Relaxed surfaces of EuZn7V16O48 (C2/m)

Miller indices refer to the conventional cell with roughly a = 13.4 Å, b = 14.0 Å, c = 9.3 Å, beta = 111.4°. A slab's termination, or an adsorbate's site, needn't be the most stable one. Unless it was free, the lattice is the bulk crystal's, which may come from another functional.

A (001) slab (2 Eu, 96 O, 32 V and 14 Zn atoms, net moment 14 μB), relaxed in r2SCAN with the first 68 atoms held:
144
Lattice="9.6826 0 0 -0.4165 9.6737 0 0 0 32.7641" pbc="T T F"
O 7.684 8.022 12.313
O 5.768 0.992 12.397
O 3.335 3.482 12.437
O 0.743 5.805 12.397
O 8.382 1.521 13.432
O 6.09 3.783 13.405
O 3.518 6.247 13.405
O 1.16 8.439 13.432
O 3.417 1.034 13.747
V 2.567 2.68 13.681
O 0.886 3.459 13.747
V 5.103 0.293 13.754
V 0.073 5.111 13.754
O 8.066 5.859 13.784
V 7.157 7.471 13.801
O 5.506 8.311 13.784
O 1.167 1.218 14.521
V 9.24 2.125 14.728
V 6.778 4.523 14.729
O 5.917 6.178 14.694
V 4.228 6.966 14.729
V 1.726 9.323 14.728
O 8.45 3.778 14.809
O 3.411 8.605 14.809
O 7.967 8.318 14.99
O 5.8 1.049 15.065
O 3.22 3.362 15.064
O 0.799 5.84 15.065
O 8.611 1.367 16.079
O 6.05 3.863 16.082
O 3.599 6.21 16.082
O 0.996 8.662 16.079
Zn 7.218 0.004 16.382
Zn 4.689 2.426 16.382
Zn 2.222 4.789 16.382
Zn -0.306 7.211 16.382
O 3.312 1.005 16.682
O 0.862 3.353 16.682
O 7.983 5.848 16.685
O 5.5 8.228 16.685
O 6.113 1.376 17.699
O 3.691 3.854 17.7
O 1.111 6.166 17.699
O 8.211 8.572 17.775
V 2.684 0.25 18.035
V 0.134 2.692 18.035
O 8.144 3.437 17.956
V 7.354 5.09 18.036
V 4.769 7.567 18.036
O 3.084 8.285 17.956
O 0.994 1.038 18.07
O 5.745 5.998 18.243
O 8.528 1.357 18.98
V 6.839 2.104 19.01
O 6.026 3.757 19.017
O 3.494 6.182 19.017
V 1.808 6.923 19.01
O 0.989 8.578 18.98
V 9.021 9.418 18.963
V 4.344 4.535 19.083
O 8.213 5.694 19.333
O 5.336 8.45 19.333
O 3.394 0.968 19.359
O 0.822 3.432 19.359
O 3.577 3.734 20.327
O 6.168 1.41 20.367
O 1.144 6.223 20.367
O 8.494 8.867 20.451
O 5.427 3.306 7.938
O 8.156 0.827 8.032
O 0.337 8.023 7.954
O 3.095 5.713 8.069
Zn 6.6 4.64 8.51
Zn 1.677 9.214 8.521
O 8.285 3.962 9.034
O 6.256 6.388 9.004
O 3.415 8.765 8.995
O 1.365 1.138 9.225
O 5.806 1.063 9.297
O 0.747 5.805 9.327
V 7.547 0.391 9.424
V 4.961 2.653 9.42
O 3.26 3.415 9.387
V 2.468 5.117 9.395
V -0.055 7.444 9.484
O 8.134 8.506 9.78
O 1.089 3.686 10.236
V 2.062 2.164 10.338
V 9.153 4.526 10.328
O 5.83 8.652 10.325
V 4.165 9.392 10.345
O 3.766 1.383 10.378
O 8.408 6.241 10.421
V 6.717 7.067 10.47
O 5.748 3.511 10.622
O 0.98 8.172 10.6
O 8.149 1.379 10.669
O 3.198 5.882 10.735
O 5.93 6.201 11.647
O 8.491 3.914 11.728
O 3.5 8.683 11.692
O 1.601 1.642 11.855
Eu 9.658 0.011 11.979
Zn 4.545 4.917 12.032
Zn 2.209 7.155 12.044
Zn 7.078 2.507 12.055
Zn 4.703 0.061 20.72
Zn 2.367 2.298 20.732
Zn -0.167 4.709 20.709
Eu 6.937 7.204 20.785
O 5.31 5.574 20.909
O 8.103 3.301 21.036
O 0.981 1.015 21.117
O 2.996 8.207 21.072
O 3.713 1.334 22.03
O 1.164 3.705 22.142
O 8.445 5.837 22.095
O 5.516 8.717 22.164
V 0.195 0.148 22.294
O 8.186 0.975 22.343
V 7.441 2.69 22.436
V 4.85 5.052 22.426
O 3.146 5.832 22.386
V 2.33 7.497 22.419
O 0.665 8.237 22.439
O 5.823 3.53 22.528
O 8.044 8.384 22.984
V 1.95 4.562 23.344
V 9.047 6.824 23.34
V 6.55 9.445 23.28
O 6.164 1.41 23.438
V 4.443 2.099 23.369
O 3.651 3.8 23.377
O 5.547 6.078 23.539
O 1.105 6.153 23.467
O 8.309 3.254 23.73
O 0.655 0.828 23.761
O 3.08 8.125 23.769
Zn 4.818 7.675 24.243
Zn 0.312 2.576 24.254
O 3.817 1.503 24.695
O 8.438 6.388 24.732
O 1.484 3.91 24.826
O 6.158 8.866 24.81

A (001) slab (2 Eu, 96 O, 32 V and 14 Zn atoms, net moment 14 μB), relaxed in r2SCAN with the first 64 atoms held:
144
Lattice="9.6826 0 0 -0.4165 9.6737 0 0 0 32.4645" pbc="T T F"
O 7.684 8.022 12.313
O 5.768 0.992 12.397
O 3.335 3.482 12.437
O 0.743 5.805 12.397
O 8.382 1.521 13.432
O 6.09 3.783 13.405
O 3.518 6.247 13.405
O 1.16 8.439 13.432
O 3.417 1.034 13.747
V 2.567 2.68 13.681
O 0.886 3.459 13.747
V 5.103 0.293 13.754
V 0.073 5.111 13.754
O 8.066 5.859 13.784
V 7.157 7.471 13.801
O 5.506 8.311 13.784
O 1.167 1.218 14.521
V 9.24 2.125 14.728
V 6.778 4.523 14.729
O 5.917 6.178 14.694
V 4.228 6.966 14.729
V 1.726 9.323 14.728
O 8.45 3.778 14.809
O 3.411 8.605 14.809
O 7.967 8.318 14.99
O 5.8 1.049 15.065
O 3.22 3.362 15.064
O 0.799 5.84 15.065
O 8.611 1.367 16.079
O 6.05 3.863 16.082
O 3.599 6.21 16.082
O 0.996 8.662 16.079
Zn 7.218 0.004 16.382
Zn 4.689 2.426 16.382
Zn 2.222 4.789 16.382
Zn -0.306 7.211 16.382
O 3.312 1.005 16.682
O 0.862 3.353 16.682
O 7.983 5.848 16.685
O 5.5 8.228 16.685
O 6.113 1.376 17.699
O 3.691 3.854 17.7
O 1.111 6.166 17.699
O 8.211 8.572 17.775
V 2.684 0.25 18.035
V 0.134 2.692 18.035
O 8.144 3.437 17.956
V 7.354 5.09 18.036
V 4.769 7.567 18.036
O 3.084 8.285 17.956
O 0.994 1.038 18.07
O 5.745 5.998 18.243
O 8.528 1.357 18.98
V 6.839 2.104 19.01
O 6.026 3.757 19.017
O 3.494 6.182 19.017
V 1.808 6.923 19.01
O 0.989 8.578 18.98
V 9.021 9.418 18.963
V 4.344 4.535 19.083
O 8.213 5.694 19.333
O 5.336 8.45 19.333
O 3.394 0.968 19.359
O 0.822 3.432 19.359
O 8.236 0.873 8.029
O 0.518 8.266 8.029
O 5.852 3.585 8.056
O 3.33 6.001 8.056
Zn 7.134 4.906 8.69
Zn 4.595 7.338 8.69
Zn 9.355 2.277 8.794
Zn 1.873 9.445 8.794
O 6.277 6.553 8.945
O 1.408 1.47 9.116
O 8.748 4.009 9.063
O 3.629 8.913 9.063
O 3.457 3.609 9.256
O 5.943 1.267 9.357
V 5.158 2.882 9.393
V 2.658 5.277 9.393
O 1.01 5.992 9.357
V 7.584 0.409 9.494
V 0.083 7.595 9.494
O 8.348 8.716 9.911
O 8.484 6.316 10.193
O 5.945 8.748 10.193
O 3.82 1.555 10.363
O 1.389 3.884 10.363
V 2.241 2.339 10.454
O 8.241 1.476 10.678
O 5.855 3.614 10.728
V 9.45 4.762 10.67
O 3.359 6.005 10.728
V 6.86 7.162 10.67
O 1.12 8.297 10.678
V 4.351 9.646 10.67
O 5.969 6.231 11.705
O 1.59 1.66 11.819
O 8.587 3.972 11.837
O 3.599 8.75 11.837
Eu 0.016 0.016 12.096
Zn 7.125 2.566 12.11
Zn 2.258 7.229 12.11
Zn 4.669 4.875 12.195
O 6.146 1.416 20.331
O 3.559 3.716 20.277
O 1.15 6.201 20.331
O 8.39 8.759 20.352
Zn 4.657 0.133 20.814
Zn -0.068 4.658 20.814
O 5.31 5.543 20.8
O 0.93 0.971 20.987
Zn 2.269 2.368 20.955
O 8.111 3.409 20.978
O 3.057 8.25 20.978
Eu 6.857 7.159 21.095
O 3.702 1.432 22.087
O 1.271 3.761 22.087
O 8.622 6.001 22.089
O 5.624 8.872 22.089
V 0.255 0.266 22.376
V 4.894 5.109 22.411
O 8.206 1.096 22.465
V 7.51 2.862 22.458
O 5.79 3.48 22.504
O 3.228 5.934 22.504
V 2.536 7.626 22.458
O 0.742 8.246 22.465
O 8.08 8.435 22.967
O 5.887 6.146 23.148
V 9.342 6.96 23.284
V 6.552 9.633 23.284
V 4.379 2.152 23.495
O 3.724 3.888 23.534
V 1.962 4.468 23.495
O 0.93 0.97 23.6
O 8.288 3.622 23.594
O 3.263 8.436 23.594
O 6.067 1.35 23.771
O 1.088 6.119 23.771
O 3.656 1.579 24.765
O 1.42 3.72 24.765
O 8.509 7.027 24.785
O 6.654 8.803 24.785

A (010) slab (2 Eu, 96 O, 32 V and 14 Zn atoms, net moment 13.9 μB), relaxed in r2SCAN with the first 54 atoms held:
144
Lattice="9.2975 0 0 4.9041 12.4656 0 0 0 29.4597" pbc="T T F"
O 6.098 4.501 12.93
Zn 7.101 6.233 12.942
O 8.104 7.964 12.93
Zn 4.649 0 13.017
O 5.644 1.702 12.953
V 7.261 2.121 13.024
O 2.92 2.703 13.006
O 8.862 3.514 12.986
V 4.479 4.084 12.999
O 3.617 5.509 13.015
O 10.585 6.956 13.015
V 9.722 8.381 12.999
O 5.339 8.952 12.986
O 11.281 9.762 13.006
V 6.941 10.344 13.024
O 8.558 10.764 12.953
O 8.09 0.688 13.226
O 6.111 11.777 13.226
Zn 2.452 6.233 14.613
O 1.046 1.728 14.747
V 2.662 2.13 14.743
O 7.423 2.753 14.737
O 4.327 3.48 14.722
V 9.087 4.103 14.717
O 10.703 4.505 14.713
O 8.243 5.541 14.696
O 5.958 6.925 14.696
O 3.498 7.961 14.713
V 5.114 8.362 14.717
O 9.875 8.986 14.722
O 6.779 9.712 14.737
V 11.539 10.336 14.743
O 13.155 10.737 14.747
Zn 0 0 14.846
O 3.506 0.692 14.763
O 10.695 11.773 14.763
O 3.659 5.544 16.234
O 10.542 6.921 16.234
O 8.133 0.724 16.445
V 4.489 4.111 16.436
Zn 7.101 6.233 16.443
V 9.713 8.354 16.436
O 6.069 11.742 16.445
Zn 4.649 0 16.518
O 5.652 1.732 16.529
V 7.27 2.148 16.46
O 2.887 2.719 16.473
O 8.829 3.529 16.454
O 6.106 4.531 16.506
O 8.096 7.935 16.506
O 5.373 8.936 16.454
O 11.314 9.746 16.473
V 6.931 10.317 16.46
O 8.55 10.734 16.529
O 10.545 4.718 7.334
O 3.656 7.748 7.334
O 7.78 2.982 7.584
O 6.422 9.483 7.584
V 9.026 4.279 7.946
Zn 2.452 6.233 7.897
V 5.176 8.187 7.946
O 8.294 5.697 8.228
O 5.908 6.768 8.228
O 3.722 5.003 8.852
O 10.479 7.462 8.852
O 8.065 0.854 9.218
O 5.599 1.751 9.204
V 7.304 2.282 9.22
V 6.897 10.184 9.22
O 8.603 10.715 9.204
O 6.137 11.612 9.218
O 3.12 2.434 9.436
O 11.082 10.032 9.436
O 9.07 3.525 9.544
V 4.547 3.7 9.467
O 6.177 4.181 9.494
O 8.024 8.284 9.494
V 9.655 8.766 9.467
O 5.132 8.941 9.544
Zn 7.101 6.233 9.702
Zn 4.649 0 9.816
Eu 0 0 11.135
V 2.774 2.173 11.139
V 11.428 10.293 11.139
O 1.114 2.035 11.217
O 7.627 2.502 11.212
O 4.176 3.637 11.214
O 10.724 4.702 11.208
O 3.478 7.763 11.208
O 10.025 8.829 11.214
O 6.575 9.963 11.212
O 13.088 10.431 11.217
O 3.438 0.611 11.323
V 9.166 4.056 11.292
O 8.188 5.429 11.253
O 6.013 7.036 11.253
V 5.035 8.41 11.292
O 10.763 11.854 11.323
Zn 2.452 6.233 11.555
Zn 0 0 17.905
O 8.311 5.621 18.137
O 5.89 6.844 18.137
O 3.561 0.804 18.207
V 2.583 2.177 18.167
O 7.573 2.596 18.246
O 4.122 3.73 18.248
O 10.636 4.198 18.243
O 3.566 8.268 18.243
O 10.079 8.735 18.248
O 6.628 9.87 18.246
V 11.618 10.288 18.167
O 10.64 11.662 18.207
O 1.026 1.53 18.252
V 8.976 4.06 18.321
Eu 2.452 6.233 18.324
V 5.226 8.405 18.321
O 13.176 10.935 18.252
Zn 7.101 6.233 19.644
Zn 4.649 0 19.757
O 2.68 2.708 19.916
O 11.522 9.757 19.916
O 5.572 2.051 19.966
V 7.203 2.533 19.992
O 8.63 3.799 20.024
O 5.572 8.666 20.024
V 6.999 9.932 19.992
O 8.63 10.414 19.966
V 4.445 3.951 20.24
O 3.685 5.379 20.242
O 10.517 7.086 20.242
V 9.757 8.515 20.24
O 6.151 4.482 20.256
O 8.051 7.983 20.256
O 8.027 1.229 20.608
O 6.174 11.236 20.608
O 3.456 0.536 21.231
O 10.746 11.93 21.231
V 2.724 1.954 21.514
V 11.478 10.512 21.514
Zn 0 0 21.563
O 3.97 3.25 21.876
O 10.232 9.215 21.876
O 1.204 1.515 22.126
O 12.998 10.951 22.126

A (111) slab (2 Eu, 96 O, 32 V and 14 Zn atoms, net moment 14 μB), relaxed in r2SCAN with the first 67 atoms held:
144
Lattice="9.6826 0 0 -1.9381 14.9009 0 0 0 29.0918" pbc="T T F"
O 8.101 1.494 11.382
V 3.1 11.144 11.527
O 1.411 10.523 12.014
Eu 0 0 12.131
O 1.278 7.832 12.227
V 7.573 2.807 12.273
O 1.215 4.869 12.355
O 1.576 1.804 12.534
O 5.923 2.113 12.747
V 4.644 3.756 12.735
Zn 2.639 6.488 12.817
V 0.55 9.156 12.946
O -0.738 10.792 12.939
O -0.356 13.407 12.881
O 3.81 11.328 13.023
O 3.83 14.291 12.985
O 4.108 8.015 13.347
O 8.561 8.503 13.313
O 4.016 5.158 13.399
V 7.255 10.2 13.398
Zn 5.136 12.866 13.582
V 5.103 0.748 13.684
O 8.384 2.807 13.732
O 8.4 5.802 13.679
O 3.828 2.469 13.752
O 3.417 0.14 14.108
V 2.142 1.837 14.103
O 6.585 11.553 14.1
O 6.443 14.461 14.135
Zn 0.11 4.517 14.224
V 7.771 7.204 14.339
O 6.442 8.859 14.363
O 1.238 9.322 14.453
O 1.397 12.287 14.463
O 1.528 6.132 14.689
O 1.167 0.44 14.845
O 1.412 3.16 14.819
V 4.761 8.263 14.869
Zn 2.695 10.963 14.94
O 6.162 6.585 15.034
V 0.629 13.662 15.011
O 5.916 3.865 15.06
O 5.8 0.893 15.191
O 3.993 9.639 15.417
O 4.152 12.604 15.426
O -1.052 13.067 15.516
V 7.302 14.722 15.541
Zn 7.218 2.508 15.656
O 8.629 7.465 15.745
V 5.186 5.188 15.777
O 3.911 6.885 15.771
O -1.195 10.372 15.78
O 8.627 4.218 16.147
O 3.5 4.556 16.128
O 8.611 1.223 16.201
V 2.225 6.277 16.196
Zn 0.254 9.06 16.297
O 3.312 1.867 16.481
V 7.817 11.725 16.481
O 1.282 13.911 16.532
O 6.512 13.423 16.566
O 1.56 7.635 16.894
O 1.58 10.598 16.857
V 4.84 12.77 16.934
Zn 4.689 0.537 17.062
O 1.405 4.912 17.133
O 4.112 14.094 17.652
O -0.741 7.365 8.158
O 8.017 1.529 8.287
O 3.76 5.4 8.654
O 1.876 13.739 8.846
O 1.842 7.821 8.996
Zn 5.073 4.182 9.496
V 2.715 6.416 9.519
V -0.033 7.689 9.519
O 6.386 11.758 9.477
V 7.227 1.248 9.616
O 6.08 2.52 9.724
O 1.169 5.571 9.745
O 4.36 14.578 9.652
O 6.457 5.54 9.752
O 6.828 14.441 9.895
O -0.657 9.197 10.024
Zn 7.705 10.575 10.177
V 5.765 13.139 10.216
V 2.618 13.963 10.208
O 1.241 2.972 10.302
O 3.899 12.406 10.481
O -0.761 12.121 10.612
O 8.738 6.602 10.741
O 3.891 0.512 10.908
Zn 2.791 1.998 10.871
V 0.558 4.374 10.896
O 3.768 9.739 10.898
O 3.51 6.745 10.974
O 3.928 3.614 11.2
O 8.517 4.086 11.192
V 7.216 5.84 11.171
O 1.776 12.728 11.369
Zn 4.903 8.343 11.553
O 6.357 7.108 11.886
O 6.577 10 11.882
O 6.137 13.049 11.868
V 0.175 12.108 11.95
O 6.347 4.363 12.206
O 5.661 8.456 16.992
O 6.13 11.124 16.981
V 2.684 3.275 17.184
O 5.773 5.267 17.364
O 6.18 1.978 17.566
V -0.292 4.174 17.638
O 1.027 2.689 17.691
Eu 7.418 7.085 17.705
V 5.141 9.742 17.937
O 4.014 11.418 17.964
O -1.177 11.876 18.049
O -1.049 14.888 18.025
Zn 0.109 13.445 18.146
O -0.594 8.817 18.195
V 2.259 11.096 18.3
O 8.862 5.467 18.521
O 8.561 2.833 18.617
O 3.475 3.434 18.601
O 3.525 9.123 18.6
O 1.732 12.624 18.695
V 0.346 1.393 18.858
V 6.834 2.058 19.118
Zn 4.827 4.724 19.121
O 6.14 9.683 19.241
O 3.734 6.319 19.272
O 8.45 0.723 19.588
O 1.367 10.313 19.607
V 0.097 9.146 19.704
Zn 7.292 11.25 19.714
O 6.099 12.789 19.671
O 6.142 3.444 19.778
V 2.998 7.781 19.777
O 6.075 0.651 19.918
O 1.256 1.583 20.127
O 1.155 7.788 20.131
V 5.525 14.327 20.281
O -1.123 9.925 20.576
O 3.679 8.173 21.14
O 5.728 14.308 21.841

A (11-1) slab (2 Eu, 96 O, 32 V and 14 Zn atoms, net moment 14 μB), relaxed in r2SCAN with the first 71 atoms held:
144
Lattice="9.6826 0 0 -2.771 11.266 0 0 0 33.3664" pbc="T T F"
V 7.354 7.853 12.89
O 3.417 1.961 13.258
O -1.47 9.235 13.256
O 0.862 5.7 13.357
O 1.144 10.368 13.512
O 1.167 2.673 13.612
O 3.691 6.803 13.624
V 5.103 1.491 13.831
Zn 4.689 4.876 13.876
V 4.344 8.301 13.986
O 5.8 2.983 14.09
O -1.538 6.732 14.107
O 5.33 10.406 14.402
O 8.611 3.965 14.495
O 6.026 7.752 14.542
V 0.134 6.316 14.731
O 1.576 0.266 14.798
V 2.142 1.827 14.949
Zn -0.162 9.665 14.888
O 0.822 7.807 15.01
O 5.923 0.454 15.122
O 3.312 4.196 15.159
O 3.577 8.744 15.399
O 6.113 5.215 15.526
O 3.828 1.429 15.553
Zn 7.218 3.325 15.736
V 6.839 6.688 15.806
V 4.802 11.196 15.778
O 8.384 1.384 15.889
O 0.994 5.284 16.023
O -1.611 9.05 16.158
O 1.412 2.442 16.323
O -1.155 6.187 16.361
O 1.163 10.107 16.464
V 2.684 4.752 16.606
Zn 2.279 8.168 16.683
V 4.644 0.319 16.76
O 3.394 6.229 16.902
O 5.916 2.629 17.044
O 5.712 10.15 17.005
O 6.168 7.286 17.209
O 3.563 11.053 17.343
O 8.627 3.686 17.478
Zn 0.11 1.745 17.63
V -0.245 5.14 17.589
V -2.282 9.648 17.56
O 3.5 3.641 17.814
O -1.556 11.122 17.84
O 0.981 7.593 17.968
O 4.016 0.874 18.207
O 1.405 4.616 18.244
V 5.186 3.243 18.417
O 3.736 8.529 18.356
Zn 4.719 6.671 18.479
O 5.752 4.805 18.569
V 4.423 10.02 18.636
O -1.469 8.584 18.825
O 8.4 1.105 18.871
O -0.772 5.931 18.965
O 1.528 2.087 19.276
O 6.095 9.604 19.259
V 0.213 8.035 19.38
Zn 2.639 0.194 19.49
V 2.225 3.579 19.535
O 0.866 9.534 19.743
O 6.162 2.397 19.754
O 3.413 5.968 19.854
O 3.695 10.637 20.01
O 3.911 3.109 20.109
O 6.027 7.101 20.11
V 6.885 8.483 20.477
O 3.431 10.869 7.823
O 3.672 0.205 8.597
O 0.492 3.91 8.853
V 2.59 11.258 9.086
O -0.574 9.172 9.491
O -1.334 5.729 9.604
O 6.034 1.544 9.725
O 5.052 8.388 9.827
V -0.334 10.809 9.784
Zn 4.896 3.033 10.036
O 5.863 4.61 10.07
V 0.07 4.749 10.115
Zn -0.105 7.539 10.292
O 1.102 0.305 10.369
O 1.227 6.078 10.418
O 2.947 10.017 10.37
O 3.187 2.57 10.641
O 5.431 10.914 10.844
V 7.021 5.4 11.009
V 4.682 9.396 10.991
O 0.701 10.854 11.147
Zn 7.243 1.343 11.23
O -1.769 7.264 11.403
O 0.889 3.658 11.5
O 8.217 4.233 11.525
O 1.186 8.242 11.864
V 2.517 3.127 12.076
Zn 2.209 6.367 12.143
V 1.79 9.789 12.114
O 3.327 4.581 12.329
O 5.737 0.845 12.431
O 6.172 5.751 12.442
O 5.801 8.691 12.358
O 8.493 1.88 12.553
O 3.504 9.247 12.608
Eu -2.67 11.226 12.725
V -0.462 3.443 13.02
V 7.754 1.724 20.293
Eu 7.319 5.142 20.641
O 1.011 7.02 20.647
O 8.597 3.093 20.669
O 1.585 4.247 20.906
O -1.253 7.632 21.044
O -1.42 10.692 20.991
O 4.055 0.461 21.12
V 2.672 6.591 21.214
Zn 2.368 10.071 21.3
O 8.52 0.5 21.389
V 4.765 2.001 21.428
O 3.26 8.159 21.444
O 6.491 1.54 21.946
O 6.243 9.06 21.872
V 0.383 0.223 22.158
O -0.76 5.216 22.336
O 0.94 1.752 22.351
Zn 0.469 3.641 22.429
O 3.552 5.561 22.42
O 6.137 4.649 22.535
V -0.214 6.846 22.466
O 4.088 2.54 22.741
Zn 4.639 8.662 22.922
O 1.506 6.597 22.98
O 3.576 10.249 22.994
V 7.379 0.402 23.219
V 4.969 5.468 23.442
O 6.312 11.083 23.626
O 5.294 7.1 23.691
O -0.904 7.543 23.698
O 1.289 4.081 24.099
V 2.279 5.401 24.324
O 6.946 1.153 24.524
O 4.057 4.841 24.754
O 1.818 6.144 25.632
